Relaxed structures from a DFT study of the aqueous cleavage of the Si-C bond of Si(OH)3-CH3 (a cluster model of a low-k organosilicate) by H3PO4; 3 further explicit waters

They can include metastable forms and fragments. Learned potentials proposed many of the starting structures.

The reactants' complex (1 C, 15 H, 10 O, 1 P and 1 Si atoms, singlet), relaxed in B3LYP-D4 in a continuum of water:
28
pbc="F F F"
O -1.081 1.441 1.716
Si -1.701 0.01 1.189
O -0.414 -1.049 1.153
O -2.325 0.125 -0.328
C -3.023 -0.543 2.342
O 2.913 0.38 -0.897
P 2.311 0.997 0.41
O 1.976 -0.163 1.405
O 3.518 1.773 1.064
O 1.172 1.929 0.18
O 1.136 -0.734 -2.426
O -0.072 -2.683 -0.895
O -0.478 1.363 -1.944
H -0.278 1.757 1.241
H -0.358 -1.71 0.4
H -1.755 0.569 -1.002
H -2.618 -0.69 3.355
H -3.456 -1.498 2.003
H -3.834 0.201 2.398
H 2.256 -0.098 -1.513
H 1.025 -0.542 1.333
H 4.312 1.246 1.267
H 1.406 -0.898 -3.343
H 0.486 0.017 -2.451
H 0.344 -2.056 -1.533
H -0.895 -2.97 -1.321
H -0.692 2.091 -2.547
H 0.127 1.734 -1.257

The products' complex (1 C, 15 H, 10 O, 1 P and 1 Si atoms, singlet), relaxed in B3LYP-D4 in a continuum of water:
28
pbc="F F F"
O -2.174 0.405 -0.809
Si -1.349 -0.917 -0.368
O -1.983 -1.633 0.94
O -1.359 -1.962 -1.615
C 1.023 0.282 -3.467
O 0.075 1.197 1.817
P 1.067 0.569 0.768
O 1.411 1.738 -0.207
O 2.286 -0.043 1.344
O 0.229 -0.492 -0.044
O -0.683 2.588 -1.543
O -0.861 -0.773 3.273
O 1.596 -1.859 3.353
H -1.69 1.205 -1.128
H -1.676 -1.359 1.841
H -1.052 -2.871 -1.476
H -0.051 0.432 -3.287
H 1.547 1.243 -3.37
H 1.173 -0.119 -4.481
H 1.42 -0.426 -2.727
H 0.637 2.116 -0.734
H -1.292 -0.664 4.134
H -1.037 3.446 -1.256
H -0.524 2.673 -2.497
H -0.009 -1.269 3.426
H -0.308 0.537 2.48
H 1.644 -2.761 3
H 1.944 -1.282 2.633

An intermediate (1 C, 15 H, 10 O, 1 P and 1 Si atoms, singlet), relaxed in B3LYP-D4 in a continuum of water:
28
pbc="F F F"
O 2.199 3.185 0
Si 1.473 1.791 -0.29
O 0.601 1.798 -1.61
O 1.788 0.583 0.606
C -0.969 2.427 1.518
O 1.145 -1.785 -0.166
P -0.266 -2.248 0.351
O -0.185 -2.502 1.895
O -0.711 -3.45 -0.396
O -1.231 -1.002 0.236
O 0.968 -0.464 3.034
O -1.094 -0.057 -2.236
O -0.58 -2.555 -3.079
H 2.022 3.975 -0.539
H -0.013 1.04 -1.895
H -1.274 -0.599 -0.682
H -1.806 3.103 1.742
H -0.041 3.021 1.546
H -1.141 1.985 0.526
H 1.434 -0.859 0.142
H 0.256 -1.74 2.412
H -0.912 1.628 2.268
H 1.313 0.018 2.246
H 1.752 -0.707 3.55
H -0.888 -0.932 -2.674
H -1.894 0.288 -2.661
H -0.669 -3.007 -2.209
H -1.278 -2.934 -3.635
